Relaxed point defects in BiTe2Cu (P3m1)

Each is one defect in a periodic cell, named by the atoms that it adds and removes. Nearby atoms may have rearranged, and its site needn't be the most stable one. Unless it was free, the lattice is the bulk crystal's, which may come from another functional.

Cu in place of one Te atom (Bi12Cu13Te23, charge +1), loosely relaxed in r2SCAN+rVV10:
48
Lattice="8.7271 0 -7.0611 -4.3635 7.5579 -7.0611 4.3635 7.5579 7.0611" pbc="T T T"
Cu 2.241 6.206 -9.804
Cu 6.611 6.296 -9.826
Cu 4.329 10.017 -9.716
Te 2.166 8.778 -9.259
Te 4.411 5.013 -9.154
Te 6.539 8.82 -9.23
Bi 6.643 11.328 -7.156
Bi 2.266 3.902 -7.109
Bi 4.475 7.51 -7.082
Bi 2.339 11.321 -7.097
Bi -0.116 7.55 -6.984
Bi 8.59 0.341 -6.868
Bi 6.838 3.489 -6.789
Te 6.579 6.22 -5.351
Te 0.089 10.128 -5.357
Te 4.448 10.09 -5.374
Te 8.75 10.101 -5.358
Te 6.523 13.889 -5.351
Te 4.385 2.488 -5.325
Te -2.26 6.39 -5.327
Te 2.213 6.358 -5.348
Cu 7.193 1.572 -4.763
Cu -0.023 2.475 -2.767
Cu 6.597 6.351 -2.803
Cu 4.327 10.093 -2.779
Cu 8.676 10.074 -2.791
Cu -0.003 10.17 -2.754
Cu 2.221 13.866 -2.785
Cu 4.29 2.504 -2.686
Cu 2.137 6.27 -2.736
Cu 10.907 6.297 -2.736
Te 8.702 4.992 -2.211
Te -0.028 4.977 -2.056
Te 4.351 5.034 -2.12
Te 2.136 8.811 -2.091
Te 6.495 8.809 -2.111
Te 10.86 8.828 -2.091
Te 0.015 12.647 -2.068
Te 4.358 12.589 -2.065
Te 2.13 1.229 -2.049
Bi 2.468 3.91 -0.108
Bi 0.073 7.51 0.016
Bi 8.681 7.562 -0.021
Bi 4.426 7.725 0.018
Bi 2.185 11.42 0.001
Te 2.255 6.348 1.727
Te 6.553 6.295 1.693
Te 4.426 10.181 1.716

Cu in place of one Te atom (Bi12Cu13Te23, charge -1), relaxed in r2SCAN+rVV10:
48
Lattice="8.7271 0 -7.0611 -4.3635 7.5579 -7.0611 4.3635 7.5579 7.0611" pbc="T T T"
Cu 6.627 6.199 -9.832
Cu 2.242 6.266 -9.843
Cu 4.486 10.116 -9.783
Te 2.294 8.839 -9.333
Te 4.376 5.004 -9.152
Te 6.586 8.741 -9.2
Bi 6.553 11.385 -7.171
Bi 2.226 3.818 -7.108
Bi 4.43 7.522 -7.073
Bi -0.075 7.587 -7.068
Bi 8.559 0.366 -6.88
Bi 6.742 3.502 -6.835
Te 6.607 6.236 -5.371
Te 4.396 10.108 -5.399
Te 8.721 10.125 -5.399
Te 6.549 13.863 -5.374
Te 4.33 2.525 -5.306
Te 2.197 6.319 -5.347
Te -2.225 6.404 -5.347
Te 0.061 10.086 -5.287
Cu 8.639 2.501 -5.159
Cu -0.003 2.476 -2.855
Cu 6.409 6.277 -2.796
Cu 4.392 10.111 -2.81
Cu 8.654 10.075 -2.818
Cu 2.173 13.95 -2.764
Cu 4.374 2.459 -2.705
Cu 2.141 6.25 -2.741
Cu 10.884 6.296 -2.717
Cu 0.037 10.12 -2.694
Te 8.665 5.045 -2.174
Te 2.208 8.793 -2.1
Te 6.515 8.783 -2.11
Te 10.867 8.837 -2.127
Te -0.007 12.621 -2.079
Te 4.348 12.629 -2.111
Te 2.156 1.294 -2.031
Te 0.008 4.938 -2.018
Te 4.316 4.993 -2.049
Bi 6.498 3.769 -0.079
Bi 0.034 7.52 -0.038
Bi 4.385 7.522 -0.043
Bi 8.702 7.585 -0.001
Bi 2.159 11.413 -0.019
Bi 1.917 3.631 0.621
Te 4.392 10.12 1.65
Te 6.563 6.288 1.702
Te 2.215 6.355 1.763

Cu in place of one Te atom (Bi12Cu13Te23, charge -3), loosely relaxed in r2SCAN+rVV10:
48
Lattice="8.7271 0 -7.0611 -4.3635 7.5579 -7.0611 4.3635 7.5579 7.0611" pbc="T T T"
Cu 4.419 10.057 -10.054
Cu 6.6 6.344 -9.871
Cu 2.242 6.245 -9.825
Te 4.393 5.062 -9.175
Te 2.23 8.806 -9.175
Te 6.585 8.856 -9.151
Bi 2.321 3.855 -7.126
Bi 4.544 7.606 -7.086
Bi 6.681 11.45 -7.122
Bi 6.931 3.783 -6.985
Bi 0.052 7.73 -7.035
Bi 9.432 2.939 -5.545
Te -0.058 10.196 -5.457
Te -2.136 6.4 -5.392
Te 2.266 6.358 -5.361
Te 6.672 6.363 -5.352
Te 8.806 10.148 -5.385
Te 4.441 10.151 -5.398
Te 6.635 14.025 -5.36
Te 4.525 2.538 -5.327
Cu 7.136 1.69 -4.75
Cu 10.94 6.358 -2.862
Cu 0.106 10.127 -2.912
Cu 0.067 2.546 -2.794
Cu 2.206 6.283 -2.757
Cu 6.52 6.261 -2.766
Cu 4.421 10.087 -2.811
Cu 8.739 10.112 -2.795
Cu 2.234 13.883 -2.816
Cu 4.372 2.529 -2.716
Te 2.2 1.225 -2.138
Te 4.378 5.03 -2.085
Te 8.749 5.037 -2.114
Te -0.02 5.067 -2.147
Te 2.217 8.814 -2.122
Te 6.574 8.806 -2.112
Te 10.909 8.846 -2.136
Te 0.014 12.597 -2.137
Te 4.384 12.578 -2.099
Bi 8.802 7.592 -0.092
Bi 2.26 11.428 -0.051
Bi 0.183 0.367 0.029
Bi 6.509 3.822 -0.026
Bi 0.19 7.535 0
Bi 4.343 7.514 0.004
Te 2.256 6.171 1.641
Te 6.606 6.31 1.665
Te 4.45 10.137 1.667

Cu in place of one Te atom (Bi12Cu13Te23, charge -2, atomic moments summing to 0.8 μB), loosely relaxed in r2SCAN+rVV10:
48
Lattice="8.7271 0 -7.0611 -4.3635 7.5579 -7.0611 4.3635 7.5579 7.0611" pbc="T T T"
Cu 4.402 10.065 -10.066
Cu 6.613 6.347 -9.865
Cu 2.254 6.267 -9.849
Te 4.401 5.067 -9.176
Te 2.231 8.819 -9.174
Te 6.579 8.869 -9.171
Bi 2.296 3.854 -7.1
Bi 4.522 7.606 -7.082
Bi 6.682 11.417 -7.131
Bi 6.888 3.766 -6.968
Bi 0.023 7.73 -7.025
Bi 9.419 2.93 -5.546
Te -0.081 10.226 -5.451
Te -2.147 6.416 -5.385
Te 2.268 6.362 -5.364
Te 8.802 10.142 -5.392
Te 4.455 10.152 -5.39
Te 6.64 14.011 -5.373
Te 4.523 2.529 -5.321
Te 6.668 6.353 -5.349
Cu 7.13 1.629 -4.752
Cu 10.946 6.366 -2.872
Cu 0.106 10.125 -2.914
Cu 0.075 2.525 -2.778
Cu 2.208 6.276 -2.753
Cu 6.57 6.282 -2.767
Cu 4.421 10.092 -2.808
Cu 8.73 10.123 -2.806
Cu 2.246 13.876 -2.806
Cu 4.381 2.558 -2.714
Te 2.228 1.227 -2.15
Te 10.908 8.858 -2.154
Te -0.011 5.048 -2.139
Te 8.768 5.033 -2.122
Te 4.408 5.061 -2.102
Te 2.225 8.815 -2.127
Te 6.578 8.816 -2.11
Te 0.021 12.603 -2.134
Te 4.411 12.585 -2.097
Bi 8.787 7.573 -0.094
Bi 0.151 0.368 0.014
Bi 6.513 3.81 -0.005
Bi 0.174 7.515 -0.002
Bi 4.335 7.52 0.017
Bi 2.253 11.431 -0.048
Te 2.255 6.162 1.635
Te 6.613 6.319 1.677
Te 4.458 10.136 1.678

Cu in place of one Bi atom (Bi11Cu13Te24, charge -2), loosely relaxed in r2SCAN+rVV10:
48
Lattice="8.7271 0 -7.0611 -4.3635 7.5579 -7.0611 4.3635 7.5579 7.0611" pbc="T T T"
Cu 4.435 7.588 -12.836
Cu 2.139 6.268 -9.869
Cu 6.542 6.282 -9.817
Cu 4.346 10.078 -9.819
Te 4.311 5.017 -9.138
Te 2.139 8.792 -9.148
Te 6.507 8.787 -9.132
Bi 6.624 3.727 -7.052
Bi -0.048 7.592 -7.069
Bi 4.389 7.592 -7.072
Bi 6.651 11.461 -7.071
Bi 2.223 3.822 -7.047
Te 6.648 13.934 -5.377
Te 8.751 2.488 -5.339
Te 4.401 2.563 -5.312
Te -2.184 6.333 -5.336
Te 2.182 6.334 -5.339
Te 6.563 6.311 -5.345
Te 0.011 10.068 -5.326
Te 4.415 10.118 -5.343
Te 8.73 10.115 -5.342
Cu 6.528 6.278 -2.753
Cu 4.342 10.034 -2.757
Cu 4.248 2.449 -2.719
Cu -0.031 2.483 -2.741
Cu 2.174 6.274 -2.748
Cu 10.912 6.294 -2.731
Cu -0.004 10.091 -2.73
Cu 8.732 10.05 -2.743
Cu 2.162 13.842 -2.725
Te -0.032 4.993 -2.067
Te 4.337 4.997 -2.077
Te 8.69 5.027 -2.053
Te 2.145 8.77 -2.074
Te 6.498 8.787 -2.066
Te 10.853 8.795 -2.063
Te 4.319 12.546 -2.087
Te -0.031 12.57 -2.069
Te 2.103 1.211 -2.014
Bi 2.171 3.72 0.011
Bi 6.585 3.813 0.016
Bi 0.042 7.577 0.001
Bi 4.393 7.574 0.014
Bi 8.864 7.61 0.022
Bi 2.177 11.442 0
Te 2.194 6.297 1.731
Te 6.587 6.349 1.745
Te 4.363 10.102 1.724

Bi in place of one Te atom (Bi13Cu12Te23, charge -1), loosely relaxed in r2SCAN+rVV10:
48
Lattice="8.7271 0 -7.0611 -4.3635 7.5579 -7.0611 4.3635 7.5579 7.0611" pbc="T T T"
Cu 2.143 6.232 -9.845
Cu 6.508 6.241 -9.828
Cu 4.328 10.06 -9.446
Te 4.287 5.005 -9.178
Te 2.102 8.748 -9.159
Te 6.525 8.748 -9.15
Bi 2.247 3.819 -7.095
Bi 0.035 7.593 -7.062
Bi 4.414 7.564 -7.074
Bi 6.617 11.412 -7.083
Bi 6.701 3.766 -6.961
Te 2.199 6.319 -5.35
Te 6.584 6.343 -5.362
Te 4.38 10.1 -5.37
Te 8.743 10.112 -5.355
Te 6.558 13.897 -5.364
Te 4.375 2.565 -5.337
Te -2.176 6.31 -5.349
Te 0.021 10.093 -5.34
Bi 8.745 2.547 -5.108
Cu -0.019 2.486 -2.766
Cu 2.159 6.265 -2.758
Cu 6.512 6.255 -2.784
Cu 4.339 10.038 -2.778
Cu -0.012 10.067 -2.751
Cu 8.703 10.053 -2.764
Cu 2.155 13.83 -2.761
Cu 4.345 2.518 -2.747
Cu 10.915 6.292 -2.75
Te 2.146 1.221 -2.108
Te -0.046 4.998 -2.099
Te 4.345 5.029 -2.116
Te 8.698 5.052 -2.082
Te 2.138 8.771 -2.102
Te 6.505 8.777 -2.112
Te 10.856 8.792 -2.092
Te -0.043 12.546 -2.106
Te 4.295 12.543 -2.101
Bi 6.545 3.831 -0.025
Bi 0.057 7.592 -0.018
Bi 4.392 7.572 -0.026
Bi 8.776 7.622 -0.005
Bi 2.216 11.382 -0.018
Bi 0.051 0.171 0.082
Bi 2.095 3.734 0.111
Te 2.204 6.318 1.724
Te 6.556 6.329 1.714
Te 4.379 10.104 1.701

Bi in place of one Cu atom (Bi13Cu11Te24, charge +2), relaxed in r2SCAN+rVV10:
48
Lattice="8.7271 0 -7.0611 -4.3635 7.5579 -7.0611 4.3635 7.5579 7.0611" pbc="T T T"
Bi 4.298 9.987 -9.98
Cu 6.5 6.231 -9.826
Cu 2.052 6.269 -9.835
Te 4.248 5.065 -9.168
Te 6.739 8.645 -8.964
Te 1.861 8.663 -8.916
Bi 6.476 3.925 -7.232
Bi 2.176 3.856 -7.016
Bi -0.199 7.453 -6.925
Bi 4.353 7.559 -6.884
Bi 2.201 11.397 -6.93
Bi 6.64 11.375 -6.943
Te 8.779 2.568 -5.835
Te 6.611 6.298 -5.351
Te -0.023 10.077 -5.354
Te 4.41 2.661 -5.304
Te -2.371 6.235 -5.308
Te 2.124 6.323 -5.264
Te 8.774 10.028 -5.301
Te 4.393 10.124 -5.28
Te 6.564 13.951 -5.332
Cu 10.971 6.295 -2.769
Cu 6.594 6.378 -2.809
Cu 0.047 9.984 -2.805
Cu -0.013 2.505 -2.704
Cu 4.27 2.562 -2.735
Cu 2.213 6.247 -2.686
Cu 4.357 10.061 -2.701
Cu 8.694 10.123 -2.74
Cu 2.121 13.775 -2.742
Te 2.139 1.188 -2.125
Te -0.031 5.023 -2.139
Te 4.442 5.071 -2.139
Te 2.18 8.764 -2.071
Te 6.529 8.834 -2.076
Te 10.844 8.797 -2.138
Te -0.042 12.473 -2.104
Te 8.726 5.238 -1.95
Te 4.287 12.553 -2.049
Bi 2.388 3.854 -0.203
Bi 4.501 7.619 0.029
Bi 2.211 11.276 0.028
Bi 0.213 7.483 0.094
Bi 8.797 7.765 0.085
Te 2.345 6.227 1.732
Te 6.619 6.353 1.756
Te 4.388 10.09 1.763
Bi 4.333 7.454 6.868
